Relaxed structures: Pnma Co2Si(001) on Pm-3m CsBr(110)

3 cells of Co2Si(001) on 2 of CsBr(110), with [1-10] along [1-10]; the film is strained by +2.8% and −4.7% in the plane and +1.6% along its normal. The learned potential PET-MAD placed the film on the substrate, for up to three pairs of terminations. DFT then relaxed up to 6 Å on each side of the interface, with the rest of the substrate held and the rest of the film rigid, and the same atoms of each slab alone.

The interface (12 Br, 48 Co, 12 Cs and 24 Si atoms), relaxed in r2SCAN+rVV10:
96
Lattice="0 6.04 0 -8.5418 0 0 0 0 44.8" pbc="T T F"
Cs -4.271 3.019 6.863
Cs 0 3.019 6.863
Br -6.407 6.035 6.85
Br -2.136 6.035 6.85
Cs -8.531 0.009 9.874
Cs -4.26 0.009 9.874
Br -6.415 3.018 9.868
Br -2.144 3.018 9.868
Br -6.406 0 12.903
Br -2.135 0 12.903
Cs -4.271 3.02 12.903
Cs 0 3.02 12.903
Cs -4.271 0 15.923
Cs 0 0 15.923
Br -6.406 3.02 15.923
Br -2.135 3.02 15.923
Cs -8.506 3.008 18.924
Cs -4.278 3.013 18.911
Br -6.394 6.031 18.864
Br -2.113 6.03 19.089
Br -6.379 3.004 21.695
Cs -4.326 0.011 22.049
Cs -8.431 5.974 22.092
Br -2.126 2.949 23.038
Co -0.732 1.984 24.936
Co -3.501 3.909 24.943
Co -6.34 6.026 25.07
Si -4.921 2.03 25.233
Si -7.675 4.084 25.242
Si -2.039 0.047 25.264
Co -4.16 0.009 26.043
Co -7.068 2.051 26.059
Co -1.303 4.063 26.074
Co -8.473 0.013 26.296
Co -5.59 4.011 26.323
Co -2.782 2.023 26.402
Si -0.643 2 27.228
Si -3.47 4.041 27.224
Si -6.365 5.997 27.292
Co -5 1.883 27.546
Co -7.806 3.952 27.557
Co -2.121 5.953 27.566
Co -7.343 1.604 28.46
Co -1.644 3.595 28.453
Co -4.493 5.609 28.456
Si -5.996 3.476 28.736
Si -0.316 5.488 28.746
Si -3.173 1.456 28.753
Co -1.046 1.431 29.544
Co -3.891 3.444 29.541
Co -6.745 5.455 29.555
Co -5.315 1.435 29.984
Co -8.162 3.449 29.987
Co -2.467 5.459 29.988
Si -7.445 1.439 30.759
Si -1.751 3.453 30.759
Si -4.598 5.466 30.759
Co -3.083 1.571 31.076
Co -5.931 3.585 31.076
Co -0.236 5.598 31.076
Co -0.695 1.925 31.988
Co -3.542 3.938 31.988
Co -6.389 5.951 31.988
Si -2.025 0.044 32.306
Si -4.873 2.058 32.306
Si -7.72 4.071 32.306
Co -4.145 0.066 33.069
Co -6.993 2.079 33.069
Co -1.298 4.092 33.069
Co -8.415 0.07 33.495
Co -2.72 2.083 33.495
Co -5.568 4.096 33.495
Si -6.309 0.029 34.299
Si -0.614 2.042 34.299
Si -3.462 4.056 34.299
Co -4.978 1.912 34.608
Co -7.826 3.926 34.608
Co -2.131 5.939 34.608
Co -7.351 1.576 35.479
Co -1.657 3.59 35.479
Co -4.504 5.603 35.479
Si -3.132 1.503 35.752
Si -5.979 3.517 35.752
Si -0.284 5.53 35.752
Co -1.032 1.456 36.663
Co -3.879 3.469 36.663
Co -6.726 5.482 36.663
Co -5.312 1.44 36.999
Co -8.16 3.453 36.999
Co -2.465 5.467 36.999
Si -7.479 1.397 37.8
Si -1.785 3.41 37.8
Si -4.632 5.423 37.8
Co -3.148 1.481 37.977
Co -5.995 3.494 37.977
Co -0.301 5.508 37.977

The strained slab of Pnma Co2Si(001) alone (48 Co and 24 Si atoms), relaxed in r2SCAN+rVV10:
72
Lattice="0 6.04 0 -8.5418 0 0 0 0 25.92" pbc="T T F"
Co -0.677 1.944 6.467
Co -3.525 3.957 6.467
Co -6.372 5.971 6.467
Si -2.047 0.007 6.641
Si -4.894 2.021 6.641
Si -7.741 4.034 6.641
Co -4.187 0 7.489
Co -7.035 2.014 7.488
Co -1.34 4.027 7.488
Co -2.786 1.982 7.751
Co -5.633 3.996 7.751
Co -8.481 6.009 7.752
Si -0.664 1.964 8.699
Si -3.511 3.977 8.699
Si -6.358 5.99 8.699
Co -4.986 1.892 8.979
Co -7.833 3.905 8.979
Co -2.139 5.919 8.979
Co -7.344 1.576 9.888
Co -1.649 3.589 9.888
Co -4.496 5.603 9.888
Si -3.166 1.445 10.167
Si -6.013 3.458 10.167
Si -0.319 5.471 10.167
Co -1.054 1.411 10.977
Co -3.901 3.425 10.977
Co -6.748 5.438 10.977
Co -5.32 1.418 11.414
Co -8.167 3.431 11.414
Co -2.473 5.445 11.414
Si -7.452 1.421 12.188
Si -1.758 3.435 12.188
Si -4.605 5.448 12.188
Co -3.09 1.554 12.505
Co -5.938 3.567 12.505
Co -0.243 5.58 12.505
Co -0.702 1.907 13.417
Co -3.549 3.92 13.417
Co -6.396 5.933 13.417
Si -2.032 0.027 13.735
Si -4.88 2.04 13.735
Si -7.727 4.053 13.735
Co -4.152 0.048 14.498
Co -7 2.061 14.498
Co -1.305 4.074 14.498
Co -8.422 0.052 14.924
Co -2.727 2.065 14.924
Co -5.575 4.079 14.924
Si -6.316 0.011 15.728
Si -0.621 2.025 15.728
Si -3.469 4.038 15.728
Co -4.985 1.895 16.037
Co -7.833 3.908 16.037
Co -2.138 5.921 16.037
Co -7.358 1.559 16.907
Co -1.663 3.572 16.907
Co -4.511 5.585 16.907
Si -3.138 1.486 17.181
Si -5.986 3.499 17.181
Si -0.291 5.512 17.181
Co -1.038 1.438 18.092
Co -3.886 3.451 18.092
Co -6.733 5.465 18.092
Co -5.319 1.422 18.428
Co -8.167 3.436 18.428
Co -2.472 5.449 18.428
Si -7.486 1.379 19.229
Si -1.792 3.392 19.229
Si -4.639 5.406 19.229
Co -3.155 1.463 19.406
Co -6.002 3.476 19.406
Co -0.307 5.49 19.406
